Relaxed structures from a DFT study of a free-standing (111) film of 2 cation layers cut from polar orthorhombic (Pca21) Hf0.5Zr0.5O2; polar axis c, Hf and Zr in alternate planes, with 4 × (O replaced by 2 F) on each face per 45 Å² cell

They can include metastable forms, forms that only their symmetry keeps from distorting, and reference structures, such as a clean host or a free molecule. Many lattices were held, and may come from another functional. Learned potentials proposed many of the starting structures, and made any amorphous part.

A film (16 F, 4 Hf, 8 O and 4 Zr atoms), relaxed in r2SCAN+rVV10:
32
Lattice="7.1419 0 0 3.5415 6.3552 0 0 0 21.4" pbc="T T F"
F 3.413 4.674 7.007
F 5.771 1.652 7.367
F 8.352 3.271 7.789
F 5.695 4.529 8.114
F 0.86 0.383 8.238
F 8.757 5.702 8.289
F 3.744 2.628 8.526
Zr 3.599 4.841 8.867
Hf 5.441 1.335 9.221
Zr 1.837 1.873 9.237
Hf 7.328 4.524 9.299
O 3.356 0.294 9.602
O 6.962 2.578 9.641
O 2.126 3.766 10.029
O 6.516 0.022 10.34
F 5.099 4.601 10.416
O 4.494 2.092 10.953
O 1.67 1.42 11.263
O 7.443 4.82 11.357
Zr 3.476 0.455 11.699
F 6.685 2.44 12.147
O 3.2 4.63 12.346
Hf 8.691 3.432 12.359
Zr 4.892 3.556 12.418
Hf 7.168 0.352 12.593
F 5.475 5.708 12.785
F 5.141 0.484 12.907
F 3.335 2.251 13.078
F 1.132 1.777 13.646
F 8.003 4.354 13.857
F 5.382 3.363 14.219
F 10.562 6.161 14.393

A film (16 F, 4 Hf, 8 O and 4 Zr atoms), relaxed in r2SCAN+rVV10:
32
Lattice="7.1419 0 0 3.5415 6.3552 0 0 0 21.8" pbc="T T F"
F 3.123 4.373 7
F 5.392 1.665 7.443
F 2.27 1.043 7.697
F 7.871 3.279 8.057
F 5.422 4.696 8.235
F 8.474 5.623 8.481
Zr 3.327 4.721 8.818
O 7.141 0.336 9.035
F 3.684 2.666 9.071
Hf 5.208 1.26 9.272
Zr 1.454 1.73 9.286
Hf 6.96 4.549 9.563
O 3.29 0.334 10.027
O 6.433 2.659 9.987
O 8.93 3.809 10.218
F 4.748 4.686 10.549
F 5.703 0.222 11.133
O 1.371 1.402 11.409
F 4.118 2.351 11.587
O 7.023 4.728 11.689
Zr 3.156 0.44 12.135
Hf 8.498 3.345 12.334
F 3.059 4.63 12.529
Zr 5.224 3.819 12.654
O 6.698 2.425 12.845
Hf 6.928 0.437 12.935
O 5.182 5.837 13.057
F 4.816 0.449 13.358
F 2.515 2.036 13.477
F 8.144 4.247 13.999
F 4.679 3.466 14.408
F 6.971 0.411 14.8
